Relaxed surfaces of Co7Si18 (R-3m)

Miller indices refer to the conventional cell with roughly a = 3.8 Å, c = 81.8 Å. A slab's termination, or an adsorbate's site, needn't be the most stable one. Unless it was free, the lattice is the bulk crystal's, which may come from another functional.

A (0001) slab (7 Co and 18 Si atoms), relaxed in RPBE:
25
Lattice="3.8101 0 0 -1.9051 3.2997 0 0 0 39.5962" pbc="T T F"
Si 0 0 7.088
Si 1.905 1.1 8.104
Si 0 0 9.711
Co 1.905 1.1 10.438
Si 0 2.2 11.25
Si 1.905 1.1 12.796
Co 0 2.2 13.575
Si 0 0 14.349
Si 0 2.2 15.911
Co 0 0 16.682
Si 1.905 1.1 17.466
Si 0 0 19.018
Co 1.905 1.1 19.798
Si 0 2.2 20.578
Si 1.905 1.1 22.13
Co 0 2.2 22.914
Si 0 0 23.686
Si 0 2.2 25.247
Co 0 0 26.022
Si 1.905 1.1 26.8
Si 0 0 28.346
Co 1.905 1.1 29.158
Si 0 2.2 29.886
Si 1.905 1.1 31.493
Si 0 2.2 32.508

A (0001) slab with H added as an adsorbate (21 Co, 1 H and 54 Si atoms), relaxed in RPBE with the first 39 atoms held:
76
Lattice="0 6.5994 0 -5.7152 3.2997 0 0 0 39.5962" pbc="T T F"
Si 0 0 5.838
Si -1.905 3.3 5.838
Si -3.81 6.599 5.838
Si -1.905 1.1 6.854
Si -3.81 4.4 6.854
Si 0 4.4 6.854
Si 0 0 8.461
Si -1.905 3.3 8.461
Si -3.81 6.599 8.461
Co -1.905 1.1 9.188
Co -3.81 4.4 9.188
Co 0 4.4 9.188
Si -3.81 2.2 10
Si 0 2.2 10
Si -1.905 5.499 10
Si -1.905 1.1 11.546
Si -3.81 4.4 11.546
Si 0 4.4 11.546
Co -3.81 2.2 12.325
Co 0 2.2 12.325
Co -1.905 5.499 12.325
Si 0 0 13.099
Si -1.905 3.3 13.099
Si -3.81 6.599 13.099
Si -3.81 2.2 14.661
Si 0 2.2 14.661
Si -1.905 5.499 14.661
Co 0 0 15.432
Co -1.905 3.3 15.432
Co -3.81 6.599 15.432
Si -1.905 1.1 16.216
Si -3.81 4.4 16.216
Si 0 4.4 16.216
Si 0 0 17.768
Si -1.905 3.3 17.768
Si -3.81 6.599 17.768
Co -1.905 1.1 18.548
Co -3.81 4.4 18.548
Co 0 4.4 18.548
Si -3.81 2.2 19.314
Si 0 2.2 19.309
Si -1.905 5.499 19.314
Si -1.905 1.1 20.882
Si -3.81 4.4 20.882
Si 0 4.399 20.882
Co -3.81 2.2 21.648
Co 0 2.2 21.648
Co -1.905 5.499 21.648
Si 0 0 22.418
Si -1.905 3.3 22.418
Si -3.81 6.6 22.418
Si -3.81 2.2 23.989
Si 0 2.2 23.985
Si -1.905 5.499 23.989
Co -1.906 3.3 24.757
Co -3.809 6.6 24.757
Co 0 6.598 24.757
Si -1.905 1.1 25.536
Si -3.81 4.4 25.536
Si 0 4.4 25.536
Si -1.929 3.313 27.064
Si -3.787 6.613 27.064
Si 0 6.572 27.064
Co -1.902 1.101 27.927
Co -3.813 4.401 27.927
Co 0 4.397 27.927
Si 0 2.2 28.397
Si -3.81 2.2 28.655
Si -1.905 5.499 28.655
Si -3.807 4.398 30.263
Si 0 4.403 30.263
Si -1.908 7.698 30.263
Si 0 2.2 31.212
Si -3.81 2.2 31.283
Si -1.905 5.499 31.283
H 0 2.2 32.719

A (0001) slab with S added as an adsorbate (21 Co, 1 S and 54 Si atoms), relaxed in RPBE with the first 39 atoms held:
76
Lattice="0 6.5994 0 -5.7152 3.2997 0 0 0 39.5962" pbc="T T F"
Si 0 0 5.838
Si -1.905 3.3 5.838
Si -3.81 6.599 5.838
Si -1.905 1.1 6.854
Si -3.81 4.4 6.854
Si 0 4.4 6.854
Si 0 0 8.461
Si -1.905 3.3 8.461
Si -3.81 6.599 8.461
Co -1.905 1.1 9.188
Co -3.81 4.4 9.188
Co 0 4.4 9.188
Si -3.81 2.2 10
Si 0 2.2 10
Si -1.905 5.499 10
Si -1.905 1.1 11.546
Si -3.81 4.4 11.546
Si 0 4.4 11.546
Co -3.81 2.2 12.325
Co 0 2.2 12.325
Co -1.905 5.499 12.325
Si 0 0 13.099
Si -1.905 3.3 13.099
Si -3.81 6.599 13.099
Si -3.81 2.2 14.661
Si 0 2.2 14.661
Si -1.905 5.499 14.661
Co 0 0 15.432
Co -1.905 3.3 15.432
Co -3.81 6.599 15.432
Si -1.905 1.1 16.216
Si -3.81 4.4 16.216
Si 0 4.4 16.216
Si 0 0 17.768
Si -1.905 3.3 17.768
Si -3.81 6.599 17.768
Co -1.905 1.1 18.548
Co -3.81 4.4 18.548
Co 0 4.4 18.548
Si -3.81 2.2 19.315
Si 0 2.2 19.309
Si -1.905 5.499 19.315
Si -1.905 1.1 20.882
Si -3.81 4.4 20.882
Si 0 4.399 20.882
Co -3.81 2.2 21.649
Co -1.905 5.499 21.649
Co 0 2.2 21.652
Si -1.906 3.3 22.42
Si -3.809 6.6 22.42
Si 0 6.598 22.42
Si -3.81 2.2 23.988
Si 0 2.2 23.989
Si -1.905 5.499 23.988
Co -1.909 3.302 24.758
Co -3.807 6.601 24.758
Co 0 6.595 24.758
Si -1.903 1.101 25.529
Si -3.812 4.401 25.529
Si 0 4.398 25.529
Si -1.926 3.312 27.07
Si -3.789 6.612 27.07
Si 0 6.575 27.07
Co -1.894 1.106 27.909
Co -3.821 4.406 27.909
Co 0 4.387 27.909
Si 0 2.2 28.453
Si -3.81 2.2 28.636
Si -1.905 5.499 28.636
Si -1.888 1.11 30.251
Si -3.827 4.409 30.251
Si 0 4.38 30.251
Si -3.81 2.2 31.227
Si -1.905 5.499 31.227
Si 0 2.2 31.376
S 0 2.2 33.388

A (0001) slab with S added as an adsorbate (21 Co, 1 S and 54 Si atoms), relaxed in RPBE with the first 39 atoms held:
76
Lattice="0 6.5994 0 -5.7152 3.2997 0 0 0 39.5962" pbc="T T F"
Si 0 0 5.838
Si -1.905 3.3 5.838
Si -3.81 6.599 5.838
Si -1.905 1.1 6.854
Si -3.81 4.4 6.854
Si 0 4.4 6.854
Si 0 0 8.461
Si -1.905 3.3 8.461
Si -3.81 6.599 8.461
Co -1.905 1.1 9.188
Co -3.81 4.4 9.188
Co 0 4.4 9.188
Si -3.81 2.2 10
Si 0 2.2 10
Si -1.905 5.499 10
Si -1.905 1.1 11.546
Si -3.81 4.4 11.546
Si 0 4.4 11.546
Co -3.81 2.2 12.325
Co 0 2.2 12.325
Co -1.905 5.499 12.325
Si 0 0 13.099
Si -1.905 3.3 13.099
Si -3.81 6.599 13.099
Si -3.81 2.2 14.661
Si 0 2.2 14.661
Si -1.905 5.499 14.661
Co 0 0 15.432
Co -1.905 3.3 15.432
Co -3.81 6.599 15.432
Si -1.905 1.1 16.216
Si -3.81 4.4 16.216
Si 0 4.4 16.216
Si 0 0 17.768
Si -1.905 3.3 17.768
Si -3.81 6.599 17.768
Co -1.905 1.1 18.548
Co -3.81 4.4 18.548
Co 0 4.4 18.548
Si -0.001 2.201 19.311
Si -1.905 5.5 19.313
Si -3.811 8.799 19.311
Si -1.904 1.1 20.885
Si -3.811 4.4 20.887
Si -5.713 7.702 20.883
Co -3.809 2.199 21.645
Co -0.001 2.206 21.645
Co -1.903 5.496 21.645
Si 0 0.005 22.415
Si -1.908 3.3 22.425
Si -3.807 6.598 22.422
Si -0.006 2.217 23.973
Si -1.894 5.499 23.976
Si -3.816 8.795 23.973
Co -5.709 3.324 24.759
Co -1.932 3.296 24.78
Co -3.791 6.592 24.766
Si -5.712 7.703 25.481
Si -1.903 1.098 25.559
Si -3.818 4.41 25.571
Si -5.713 3.303 27.05
Si -1.959 3.338 27.063
Si -3.767 6.592 27.068
Co -0.014 4.415 27.807
Co -1.907 7.684 27.999
Co -3.836 4.406 28.066
Si -0.041 2.237 28.317
Si -3.813 8.785 28.525
Si -1.854 5.467 28.633
Si -5.317 7.541 30.048
Si -1.365 0.797 30.385
Si -4.914 5.206 30.522
Si -2.78 4.304 30.589
Si -3.309 2.017 31.121
Si -0.768 5.408 31.7
S -4.521 8.826 32.935

A (0001) slab (21 Co and 54 Si atoms), relaxed in RPBE with the first 39 atoms held:
75
Lattice="0 6.5994 0 -5.7152 3.2997 0 0 0 39.5962" pbc="T T F"
Si 0 0 5.838
Si -1.905 3.3 5.838
Si -3.81 6.599 5.838
Si -1.905 1.1 6.854
Si -3.81 4.4 6.854
Si 0 4.4 6.854
Si 0 0 8.461
Si -1.905 3.3 8.461
Si -3.81 6.599 8.461
Co -1.905 1.1 9.188
Co -3.81 4.4 9.188
Co 0 4.4 9.188
Si -3.81 2.2 10
Si 0 2.2 10
Si -1.905 5.499 10
Si -1.905 1.1 11.546
Si -3.81 4.4 11.546
Si 0 4.4 11.546
Co -3.81 2.2 12.325
Co 0 2.2 12.325
Co -1.905 5.499 12.325
Si 0 0 13.099
Si -1.905 3.3 13.099
Si -3.81 6.599 13.099
Si -3.81 2.2 14.661
Si 0 2.2 14.661
Si -1.905 5.499 14.661
Co 0 0 15.432
Co -1.905 3.3 15.432
Co -3.81 6.599 15.432
Si -1.905 1.1 16.216
Si -3.81 4.4 16.216
Si 0 4.4 16.216
Si 0 0 17.768
Si -1.905 3.3 17.768
Si -3.81 6.599 17.768
Co -1.905 1.1 18.548
Co -3.81 4.4 18.548
Co 0 4.4 18.548
Si -0.003 2.201 19.31
Si -1.904 5.5 19.314
Si -3.811 8.798 19.314
Si -3.813 4.4 20.887
Si 0 4.4 20.882
Si -1.907 7.697 20.882
Co -0.007 2.202 21.645
Co -1.905 5.497 21.65
Co -3.809 8.798 21.65
Si 0.001 0.003 22.416
Si -1.909 3.3 22.426
Si -3.814 6.595 22.416
Si -0.02 2.209 23.973
Si -1.895 5.504 23.981
Si -3.812 8.784 23.981
Co -5.699 3.312 24.76
Co -1.929 3.31 24.784
Co -3.816 6.575 24.76
Si -5.711 7.704 25.506
Si -1.909 7.689 25.506
Si -3.817 4.4 25.576
Si -5.686 3.29 27.062
Si -1.955 3.326 27.078
Si -3.79 6.574 27.062
Co -5.711 7.717 27.857
Co -1.921 7.682 27.857
Co -3.798 4.389 28.138
Si -0.049 2.225 28.323
Si -1.839 5.494 28.636
Si -3.775 8.74 28.636
Si -1.648 7.496 30.195
Si -5.413 7.574 30.195
Si -3.22 4.055 30.43
Si -5.221 5.211 30.628
Si -1.457 5.354 31.374
Si -3.463 8.479 31.375
